Relaxed structures: Pm-3m Fe4N(100) on C2/m Hf2Te(001)

4 cells of Fe4N(100) on 2 of Hf2Te(001), with [010] along [010]; the film is strained by +0.0% and −1.4% in the plane and +0.8% along its normal. The learned potential PET-MAD placed the film on the substrate, for up to three pairs of terminations. DFT then relaxed up to 6 Å on each side of the interface, with the rest of the substrate held and the rest of the film rigid, and the same atoms of each slab alone.

The strained slab of Pm-3m Fe4N(100) alone (64 Fe and 16 N atoms), relaxed in r2SCAN+rVV10:
80
Lattice="3.7347 0 0 0 15.1567 0 0 0 26.88" pbc="T T F"
Fe 0.141 1.548 6.626
Fe 0.141 5.337 6.626
Fe 0.141 9.127 6.626
Fe 0.141 12.916 6.626
Fe 2.007 3.44 6.988
Fe 2.007 7.23 6.988
Fe 2.007 11.019 6.988
Fe 2.007 14.808 6.988
Fe 1.989 1.535 8.649
Fe 1.989 5.324 8.649
Fe 1.989 9.113 8.649
Fe 1.989 12.902 8.649
N 0.122 1.538 8.675
Fe 0.119 3.432 8.659
N 0.122 5.327 8.675
Fe 0.119 7.221 8.659
N 0.122 9.116 8.675
Fe 0.119 11.01 8.659
N 0.122 12.905 8.675
Fe 0.119 14.8 8.659
Fe 0.107 1.53 10.581
Fe 1.975 3.424 10.58
Fe 0.107 5.32 10.581
Fe 1.975 7.214 10.58
Fe 0.107 9.109 10.581
Fe 1.975 11.003 10.58
Fe 0.107 12.898 10.581
Fe 1.975 14.792 10.58
N 0.102 1.529 12.485
Fe 1.969 1.529 12.485
Fe 0.102 3.423 12.485
N 0.102 5.318 12.485
Fe 1.969 5.318 12.485
Fe 0.102 7.212 12.485
N 0.102 9.107 12.485
Fe 1.969 9.107 12.485
Fe 0.102 11.002 12.485
N 0.102 12.896 12.485
Fe 1.969 12.896 12.485
Fe 0.102 14.791 12.485
Fe 0.102 1.529 14.395
Fe 1.969 3.423 14.395
Fe 0.102 5.318 14.395
Fe 1.969 7.212 14.395
Fe 0.102 9.107 14.395
Fe 1.969 11.002 14.395
Fe 0.102 12.896 14.395
Fe 1.969 14.791 14.395
N 0.102 1.529 16.305
Fe 1.969 1.529 16.305
Fe 0.102 3.423 16.305
N 0.102 5.318 16.305
Fe 1.969 5.318 16.305
Fe 0.102 7.212 16.305
N 0.102 9.107 16.305
Fe 1.969 9.107 16.305
Fe 0.102 11.002 16.305
N 0.102 12.896 16.305
Fe 1.969 12.896 16.305
Fe 0.102 14.791 16.305
Fe 0.102 1.529 18.215
Fe 1.969 3.423 18.215
Fe 0.102 5.318 18.215
Fe 1.969 7.212 18.215
Fe 0.102 9.107 18.215
Fe 1.969 11.002 18.215
Fe 0.102 12.896 18.215
Fe 1.969 14.791 18.215
N 0.102 1.529 20.124
Fe 1.969 1.529 20.124
Fe 0.102 3.423 20.124
N 0.102 5.318 20.124
Fe 1.969 5.318 20.124
Fe 0.102 7.212 20.124
N 0.102 9.107 20.124
Fe 1.969 9.107 20.124
Fe 0.102 11.002 20.124
N 0.102 12.896 20.124
Fe 1.969 12.896 20.124
Fe 0.102 14.791 20.124

The strained slab of Pm-3m Fe4N(100) alone (64 Fe and 16 N atoms), relaxed in r2SCAN+rVV10:
80
Lattice="3.7347 0 0 0 15.1567 0 0 0 26.88" pbc="T T F"
N 0.949 3.307 6.615
N 0.949 7.096 6.615
N 0.949 10.885 6.615
N 0.949 14.675 6.615
Fe 0.95 1.413 6.813
Fe 0.95 5.202 6.813
Fe 0.95 8.991 6.813
Fe 0.95 12.78 6.813
Fe 2.817 3.308 6.932
Fe 2.817 7.098 6.932
Fe 2.817 10.887 6.932
Fe 2.817 14.676 6.932
Fe 2.818 1.413 8.678
Fe 0.951 3.307 8.662
Fe 2.818 5.202 8.678
Fe 0.951 7.096 8.662
Fe 2.818 8.991 8.678
Fe 0.951 10.886 8.662
Fe 2.818 12.78 8.678
Fe 0.951 14.675 8.662
Fe 0.949 1.414 10.588
N 0.949 3.308 10.585
Fe 2.816 3.308 10.581
Fe 0.949 5.203 10.588
N 0.949 7.097 10.585
Fe 2.816 7.097 10.581
Fe 0.949 8.992 10.588
N 0.949 10.887 10.585
Fe 2.816 10.887 10.581
Fe 0.949 12.781 10.588
N 0.949 14.676 10.585
Fe 2.816 14.676 10.581
Fe 2.814 1.414 12.485
Fe 0.947 3.309 12.485
Fe 2.814 5.204 12.485
Fe 0.947 7.098 12.485
Fe 2.814 8.993 12.485
Fe 0.947 10.887 12.485
Fe 2.814 12.782 12.485
Fe 0.947 14.677 12.485
Fe 0.947 1.414 14.395
N 0.947 3.309 14.395
Fe 2.814 3.309 14.395
Fe 0.947 5.204 14.395
N 0.947 7.098 14.395
Fe 2.814 7.098 14.395
Fe 0.947 8.993 14.395
N 0.947 10.887 14.395
Fe 2.814 10.887 14.395
Fe 0.947 12.782 14.395
N 0.947 14.677 14.395
Fe 2.814 14.677 14.395
Fe 2.814 1.414 16.305
Fe 0.947 3.309 16.305
Fe 2.814 5.204 16.305
Fe 0.947 7.098 16.305
Fe 2.814 8.993 16.305
Fe 0.947 10.887 16.305
Fe 2.814 12.782 16.305
Fe 0.947 14.677 16.305
Fe 0.947 1.414 18.215
N 0.947 3.309 18.215
Fe 2.814 3.309 18.215
Fe 0.947 5.204 18.215
N 0.947 7.098 18.215
Fe 2.814 7.098 18.215
Fe 0.947 8.993 18.215
N 0.947 10.887 18.215
Fe 2.814 10.887 18.215
Fe 0.947 12.782 18.215
N 0.947 14.677 18.215
Fe 2.814 14.677 18.215
Fe 2.814 1.414 20.124
Fe 0.947 3.309 20.124
Fe 2.814 5.204 20.124
Fe 0.947 7.098 20.124
Fe 2.814 8.993 20.124
Fe 0.947 10.887 20.124
Fe 2.814 12.782 20.124
Fe 0.947 14.677 20.124
